Relaxed surfaces of GeSi4Cl2 (P-3m1)

Miller indices refer to the conventional cell with roughly a = 3.9 Å, c = 25.0 Å. A slab's termination, or an adsorbate's site, needn't be the most stable one. Unless it was free, the lattice is the bulk crystal's, which may come from another functional.

A (0001) slab (4 Cl, 2 Ge and 8 Si atoms), relaxed in r2SCAN+D4 with the first 8 atoms held:
14
Lattice="3.874 0 0 -1.937 3.355 0 0 0 36.0939" pbc="T T F"
Si 0 0 12.121
Si 1.937 1.118 12.879
Cl 1.937 1.118 14.941
Cl 0 2.237 17.822
Si 0 2.237 19.885
Si 1.937 1.118 20.637
Ge 1.937 1.118 23.041
Ge 0 2.237 23.925
Cl 0 2.237 6.951
Si 0 2.237 9.013
Si 0 0 9.77
Si 0 2.237 26.329
Si 1.937 1.118 27.081
Cl 1.937 1.118 29.143

A (10-12) slab (16 Cl, 8 Ge and 32 Si atoms), relaxed in r2SCAN+D4:
56
Lattice="3.874 0 0 0 25.9574 0 0 0 26.7687" pbc="T T F"
Cl 1.937 9.315 6.27
Si 0 22.7 7.066
Cl 0 2.946 7.181
Si 0 12.197 7.521
Si 1.937 10.912 7.561
Ge 0 25.191 7.999
Si 1.937 22.032 8.265
Si 0 1.541 8.689
Ge 1.937 24.291 9.101
Cl 0 15.396 9.435
Cl 1.937 18.603 9.533
Si 0 13.334 9.594
Cl 0 7.29 9.945
Si 1.937 10.344 9.869
Si 1.937 1.957 10.002
Si 1.937 20.581 10.127
Cl 1.937 3.982 10.402
Si 0 9.245 10.614
Si 1.937 12.549 10.67
Si 0 20.934 11.452
Ge 1.937 24.441 11.485
Si 1.937 0.796 12.078
Ge 0 23.22 12.191
Cl 0 17.572 12.811
Si 0 9.266 12.979
Si 1.937 12.579 13
Cl 1.937 6.212 13.131
Si 0 1.206 13.376
Si 0 19.548 13.393
Cl 1.937 14.542 13.638
Si 1.937 8.175 13.769
Si 0 11.488 13.79
Cl 0 3.182 13.957
Ge 0 23.491 14.577
Si 1.937 19.958 14.691
Ge 1.937 22.271 15.284
Si 0 25.777 15.317
Si 1.937 8.205 16.098
Si 0 11.509 16.154
Cl 1.937 16.772 16.366
Si 1.937 0.173 16.642
Cl 0 13.464 16.823
Si 1.937 18.797 16.767
Si 1.937 10.41 16.9
Cl 1.937 2.151 17.235
Si 0 7.42 17.175
Cl 0 5.357 17.333
Ge 1.937 22.42 17.668
Si 0 19.213 18.08
Si 1.937 24.68 18.504
Ge 0 21.52 18.77
Si 0 8.557 19.247
Si 1.937 9.842 19.207
Cl 0 17.808 19.588
Si 0 24.011 19.703
Cl 1.937 11.439 20.499

A (10-10) slab (16 Cl, 8 Ge and 32 Si atoms), relaxed in r2SCAN+D4:
56
Lattice="3.874 0 0 0 25.0752 0 0 0 27.3198" pbc="T T F"
Cl 1.937 9.149 7.369
Si 0 12.296 7.54
Si 1.937 2.833 7.961
Si 1.937 11.1 8.009
Cl 0 15.962 8.222
Si 1.937 21.372 8.225
Ge 1.937 0.604 8.346
Cl 1.937 19.31 8.251
Si 0 3.539 9.068
Cl 0 5.61 9.094
Si 0 14.086 9.09
Ge 0 24.533 9.098
Si 0 22.161 9.238
Si 1.937 11.377 10.368
Si 1.937 13.722 10.373
Si 0 2.823 11.336
Ge 0 0.429 11.379
Cl 0 8.512 11.389
Si 0 10.574 11.423
Cl 0 19.394 11.495
Si 0 21.45 11.509
Si 1.937 3.562 12.459
Cl 1.937 5.626 12.478
Ge 1.937 24.621 12.534
Si 1.937 14.502 12.57
Cl 1.937 16.565 12.571
Si 1.937 22.227 12.604
Si 0 11.356 13.651
Si 0 13.719 13.668
Si 1.937 2.848 14.716
Cl 1.937 8.51 14.749
Si 1.937 10.574 14.75
Ge 1.937 0.454 14.785
Cl 1.937 19.45 14.842
Si 1.937 21.513 14.861
Si 0 3.625 15.811
Cl 0 5.681 15.825
Si 0 14.501 15.897
Cl 0 16.563 15.931
Ge 0 24.646 15.94
Si 0 22.252 15.984
Si 1.937 11.353 16.947
Si 1.937 13.698 16.952
Si 0 2.914 18.082
Ge 0 0.543 18.222
Si 0 10.989 18.23
Cl 0 19.465 18.226
Si 0 21.536 18.252
Ge 1.937 24.472 18.973
Si 1.937 3.703 19.095
Cl 1.937 5.765 19.068
Cl 0 9.113 19.097
Si 1.937 13.975 19.311
Si 1.937 22.242 19.358
Si 0 12.779 19.779
Cl 1.937 15.926 19.95

A (01-12) slab (16 Cl, 8 Ge and 32 Si atoms), relaxed in r2SCAN+D4:
56
Lattice="3.874 0 0 0 25.9574 0 0 0 26.256" pbc="T T F"
Cl 0 15.358 6.845
Si 0 2.275 6.917
Cl 1.937 5.231 7.375
Si 0 11.684 7.403
Ge 0 0.204 7.828
Si 1.937 3.211 7.838
Si 1.937 10.704 8.228
Cl 1.937 8.654 8.269
Si 0 13.88 8.287
Si 0 21.967 8.69
Ge 1.937 25.229 8.828
Cl 0 19.957 9.148
Si 1.937 22.955 9.507
Si 1.937 13.96 9.619
Si 1.937 3.066 10.212
Si 1.937 11.738 10.365
Cl 0 6.063 10.647
Ge 1.937 0.749 10.815
Cl 1.937 17.347 10.854
Si 0 4.055 11.123
Si 1.937 15.376 11.471
Si 0 11.303 11.616
Si 1.937 22.796 11.88
Ge 0 0.159 12.143
Cl 0 9.327 12.202
Cl 1.937 20.791 12.336
Si 0 14.968 12.758
Si 0 23.803 12.769
Si 0 3.889 13.487
Si 0 12.724 13.498
Cl 1.937 6.901 13.92
Ge 0 1.575 14.113
Cl 0 18.365 14.054
Si 1.937 4.896 14.376
Si 0 16.389 14.64
Si 1.937 12.315 14.785
Si 0 23.637 15.133
Ge 1.937 0.986 15.441
Cl 1.937 10.345 15.402
Cl 0 21.629 15.609
Si 1.937 15.954 15.891
Si 1.937 24.626 16.044
Si 1.937 13.732 16.637
Si 1.937 4.737 16.749
Cl 0 7.734 17.108
Ge 1.937 2.463 17.428
Si 0 5.725 17.566
Si 0 13.812 17.969
Si 1.937 16.988 18.028
Cl 1.937 19.038 17.987
Ge 0 1.53 18.428
Si 1.937 24.481 18.418
Si 0 16.008 18.853
Cl 1.937 22.461 18.881
Si 0 25.417 19.339
Cl 0 12.334 19.411
